Relaxed surfaces of Ca2Te3La2Li12 (P4/nmm)

Miller indices refer to the conventional cell with roughly a = 4.5 Å, c = 47.3 Å. A slab's termination, or an adsorbate's site, needn't be the most stable one. Unless it was free, the lattice is the bulk crystal's, which may come from another functional.

A (001) slab (4 Ca, 4 La, 24 Li and 6 Te atoms), relaxed in PBEsol with the first 30 atoms held:
38
Lattice="4.4801 0 0 0 4.4801 0 0 0 60.524" pbc="T T F"
Li 1.12 1.12 12.646
Li 3.36 3.36 12.61
Li 3.36 1.12 14.667
Li 1.12 3.36 14.667
Li 1.12 1.12 16.718
Li 3.36 3.36 16.694
Li 3.36 1.12 18.728
Li 1.12 3.36 18.728
Li 3.36 3.36 20.748
Li 1.12 1.12 20.773
Li 3.36 1.12 22.793
Li 1.12 3.36 22.793
Li 1.12 1.12 24.827
Li 3.36 3.36 24.803
Li 3.36 1.12 26.854
Li 1.12 3.36 26.854
Li 1.12 1.12 28.911
Li 3.36 3.36 28.875
Li 3.36 1.12 30.917
Li 1.12 3.36 30.917
Li 1.12 1.12 32.844
Ca 3.36 3.36 33.701
Te 3.36 3.36 36.737
La 1.12 1.12 36.818
La 3.36 3.36 39.896
Te 1.12 1.12 40.03
Ca 1.12 1.12 43.156
Te 3.36 3.36 43.155
Te 1.12 1.12 46.286
Ca 3.36 3.36 46.285
Ca 1.12 1.12 7.878
Li 3.36 3.36 8.773
Li 3.36 1.12 10.614
Li 1.12 3.36 10.614
Te 3.36 3.36 49.337
La 1.12 1.12 49.617
La 3.36 3.36 52.453
Te 1.12 1.12 52.911

A (001) slab (4 Ca, 4 La, 24 Li and 6 Te atoms), relaxed in PBEsol with the first 30 atoms held:
38
Lattice="4.4801 0 0 0 4.4801 0 0 0 60.4349" pbc="T T F"
Ca 1.12 1.12 14.149
Li 3.36 3.36 15.007
Li 3.36 1.12 16.933
Li 1.12 3.36 16.933
Li 3.36 3.36 18.939
Li 1.12 1.12 18.975
Li 3.36 1.12 20.996
Li 1.12 3.36 20.996
Li 1.12 1.12 23.047
Li 3.36 3.36 23.023
Li 3.36 1.12 25.058
Li 1.12 3.36 25.058
Li 1.12 1.12 27.102
Li 3.36 3.36 27.077
Li 3.36 1.12 29.122
Li 1.12 3.36 29.122
Li 3.36 3.36 31.133
Li 1.12 1.12 31.157
Li 3.36 1.12 33.183
Li 1.12 3.36 33.183
Li 1.12 1.12 35.24
Li 3.36 3.36 35.205
Li 3.36 1.12 37.247
Li 1.12 3.36 37.247
Li 1.12 1.12 39.173
Ca 3.36 3.36 40.03
La 1.12 1.12 43.147
Te 3.36 3.36 43.066
La 3.36 3.36 46.225
Te 1.12 1.12 46.359
Te 3.36 3.36 7.622
La 1.12 1.12 8.046
La 3.36 3.36 10.881
Te 1.12 1.12 11.133
Ca 1.12 1.12 49.526
Te 3.36 3.36 49.46
Ca 3.36 3.36 52.513
Te 1.12 1.12 52.698
